Relaxed crystal structures

ZrGe2N4 (R-3m), relaxed in r2SCAN:
{"group": "R-3m", "cell": {"a": 3.167, "c": 31.164}, "sites": [["Zr", "3a", 0, 0, 0], ["Ge", "6c", 0, 0, 0.4302], ["N", "6c", 0, 0, 0.1141], ["N", "6c", 0, 0, 0.3709]]}

ZrGe2N4 (P4122), relaxed in r2SCAN:
{"group": "P4_122", "cell": {"a": 6.086, "c": 8.468}, "sites": [["Zr", "4a", 0, 0.2611, 0], ["Ge", "4b", 0.5, 0.2618, 0], ["Ge", "4c", 0.2541, 0.2541, 0.375], ["N", "8d", -0.0107, 0.2598, 0.2562], ["N", "8d", 0.5044, 0.2671, 0.2357]]}

ZrGe2N4 (R-3m), relaxed in r2SCAN:
{"group": "R-3m", "cell": {"a": 3.174, "c": 29.41}, "sites": [["Zr", "3a", 0, 0, 0], ["Ge", "6c", 0, 0, 0.2308], ["N", "6c", 0, 0, 0.2937], ["N", "6c", 0, 0, 0.1204]]}

ZrGe2N4 (P21/m), relaxed in r2SCAN:
{"group": "P2_1/m", "cell": {"a": 8.118, "b": 3.103, "c": 21.87, "beta": 99.18}, "sites": [["Zr", "2e", 0.8588, 0.25, 0.3473], ["Zr", "2e", 0.5624, 0.75, 0.4329], ["Zr", "2e", 0.2031, 0.25, 0.4346], ["Ge", "2e", 0.9984, 0.25, 0.0872], ["Ge", "2e", 1.0297, 0.75, 0.2188], ["Ge", "2e", 0.3547, 0.25, 0.2954], ["Ge", "2e", 0.6429, 0.75, 0.2336], ["Ge", "2e", 0.6126, 0.25, 0.1033], ["Ge", "2e", 0.2905, 0.75, 0.0303], ["N", "2e", 1.0102, 0.25, 0.1722], ["N", "2e", 0.2414, 0.75, 0.2668], ["N", "2e", 0.5533, 0.25, 0.2606], ["N", "2e", 0.6239, 0.75, 0.149], ["N", "2e", 0.4074, 0.25, 0.053], ["N", "2e", 0.0969, 0.75, 0.0647], ["N", "2e", 0.8671, 0.75, 0.2693], ["N", "2e", 0.7753, 0.25, 0.054], ["N", "2e", 0.3936, 0.25, 0.3812], ["N", "2e", 0.7131, 0.75, 0.3719], ["N", "2e", 1.0467, 0.75, 0.3958], ["N", "2e", 0.6648, 0.25, 0.5009]]}

ZrGe2N4 (Pm), relaxed in r2SCAN:
{"group": "Pm", "cell": {"a": 8.092, "b": 3.13, "c": 31.275, "beta": 91.52}, "sites": [["Zr", "1a", 0.998, 0, 0.3495], ["Zr", "1b", 0.6792, 0.5, 0.3998], ["Zr", "1a", 0.3295, 0, 0.4115], ["Zr", "1b", 1.0048, 0.5, 0.4557], ["Zr", "1b", 0.3887, 0.5, 0.5045], ["Zr", "1a", 0.0593, 0, 0.55], ["Zr", "1b", 0.7207, 0.5, 0.5671], ["Zr", "1a", 0.3798, 0, 0.6008], ["Zr", "1b", 0.001, 0.5, 0.6459], ["Ge", "1b", 0.3252, 0.5, 0.0503], ["Ge", "1b", 0.713, 0.5, 0.0367], ["Ge", "1a", 1.0094, 0, 0.0872], ["Ge", "1a", 0.2568, 0, 0.1685], ["Ge", "1b", 0.2261, 0.5, 0.2587], ["Ge", "1a", 0.5244, 0, 0.3087], ["Ge", "1b", 0.8363, 0.5, 0.27], ["Ge", "1a", 0.8698, 0, 0.1807], ["Ge", "1b", 0.573, 0.5, 0.1308], ["Ge", "1a", 0.7349, 0, 0.9466], ["Ge", "1a", 0.3475, 0, 0.9604], ["Ge", "1b", 0.0516, 0.5, 0.9097], ["Ge", "1b", 0.8029, 0.5, 0.8296], ["Ge", "1a", 0.8191, 0, 0.7397], ["Ge", "1b", 0.5246, 0.5, 0.688], ["Ge", "1a", 0.2029, 0, 0.7252], ["Ge", "1b", 0.1905, 0.5, 0.8154], ["Ge", "1a", 0.4861, 0, 0.8662], ["N", "1b", 0.9038, 0.5, 0.0701], ["N", "1a", 0.2173, 0, 0.0639], ["N", "1b", 0.537, 0.5, 0.0723], ["N", "1a", 0.7115, 0, 0.0048], ["N", "1a", 0.2296, 0, 0.2268], ["N", "1b", 0.4162, 0.5, 0.293], ["N", "1a", 0.7202, 0, 0.2788], ["N", "1b", 0.8716, 0.5, 0.2115], ["N", "1a", 0.6807, 0, 0.146], ["N", "1b", 0.3645, 0.5, 0.1535], ["N", "1b", 0.0511, 0.5, 0.2954], ["N", "1a", 0.0462, 0, 0.1449], ["N", "1a", 0.5312, 0, 0.3685], ["N", "1b", 0.8304, 0.5, 0.3504], ["N", "1b", 0.152, 0.5, 0.3923], ["N", "1a", 0.8498, 0, 0.4318], ["N", "1b", 0.4661, 0.5, 0.443], ["N", "1a", 0.1945, 0, 0.4814], ["N", "1a", 0.1586, 0, 0.9254], ["N", "1b", 0.8414, 0.5, 0.9312], ["N", "1a", 0.5227, 0, 0.924], ["N", "1b", 0.3473, 0.5, 0.9914], ["N", "1b", 0.8268, 0.5, 0.7707], ["N", "1a", 0.622, 0, 0.7081], ["N", "1b", 0.3058, 0.5, 0.7079], ["N", "1a", 0.1901, 0, 0.7836], ["N", "1b", 0.3807, 0.5, 0.8491], ["N", "1a", 0.6944, 0, 0.8431], ["N", "1a", 0.9873, 0, 0.7004], ["N", "1b", 1.0154, 0.5, 0.8513], ["N", "1b", 0.5204, 0.5, 0.6292], ["N", "1a", 0.1532, 0, 0.6287], ["N", "1a", 0.852, 0, 0.6008], ["N", "1b", 0.2431, 0.5, 0.5612], ["N", "1a", 0.5393, 0, 0.5405], ["N", "1b", 0.9093, 0.5, 0.5225]]}

ZrGe2N4 (R-3), relaxed in r2SCAN:
{"group": "R-3", "cell": {"a": 14.342, "c": 9.774}, "sites": [["Zr", "18f", 0.221, 0.1888, 0.2461], ["Ge", "18f", 0.0323, 0.2235, 0.0842], ["Ge", "18f", 0.0183, 0.206, 0.4143], ["N", "18f", 0.0806, 0.1997, 0.2493], ["N", "18f", 0.3388, 0.3469, 0.2527], ["N", "18f", 0.2075, 0.1181, 0.4306], ["N", "18f", 0.2286, 0.1129, 0.0638]]}

ZrGe2N4 (P21/m), relaxed in r2SCAN:
{"group": "P2_1/m", "cell": {"a": 8.745, "b": 3.193, "c": 8.258, "beta": 122.85}, "sites": [["Zr", "2e", 0.1552, 0.25, 0.7258], ["Ge", "2e", 0.2526, 0.25, 0.4085], ["Ge", "2e", 0.6087, 0.25, 0.8311], ["N", "2e", 0.3144, 0.25, 0.0268], ["N", "2e", 1.0159, 0.25, 0.3552], ["N", "2e", 0.7077, 0.25, 0.6806], ["N", "2e", 0.3609, 0.25, 0.6699]]}

ZrGe2N4 (R-3), relaxed in r2SCAN:
{"group": "R-3", "cell": {"a": 13.9, "c": 10.167}, "sites": [["Ge", "18f", 0.213, 0.187, 0.2679], ["Zr", "18f", 0.0393, 0.2093, 0.0938], ["Ge", "18f", 0.0262, 0.2227, 0.4267], ["N", "18f", 0.0922, 0.2046, 0.2846], ["N", "18f", 0.3325, 0.3268, 0.2504], ["N", "18f", 0.2355, 0.126, 0.4225], ["N", "18f", 0.1857, 0.1161, 0.1064]]}

ZrGe2N4 (Pnma), relaxed in r2SCAN:
{"group": "Pnma", "cell": {"a": 8.236, "b": 3.157, "c": 14.301}, "sites": [["Zr", "4c", 0.0058, 0.25, 0.2209], ["Ge", "4c", 0.2024, 0.25, 0.5829], ["Ge", "4c", 0.321, 0.25, 0.8857], ["N", "4c", 0.0296, 0.25, 0.6657], ["N", "4c", 0.2628, 0.25, 0.3342], ["N", "4c", 0.3106, 0.25, 0.0128], ["N", "4c", 0.3847, 0.25, 0.6535]]}

Ge3N4 (Pnma), relaxed in r2SCAN:
{"group": "Pnma", "cell": {"a": 8.013, "b": 3.015, "c": 13.67}, "sites": [["Ge", "4c", 0.0045, 0.25, 0.2158], ["Ge", "4c", 0.2052, 0.25, 0.5881], ["Ge", "4c", 0.3101, 0.25, 0.8805], ["N", "4c", 0.0253, 0.25, 0.6773], ["N", "4c", 0.2827, 0.25, 0.3297], ["N", "4c", 0.3186, 0.25, 0.0136], ["N", "4c", 0.4032, 0.25, 0.6511]]}
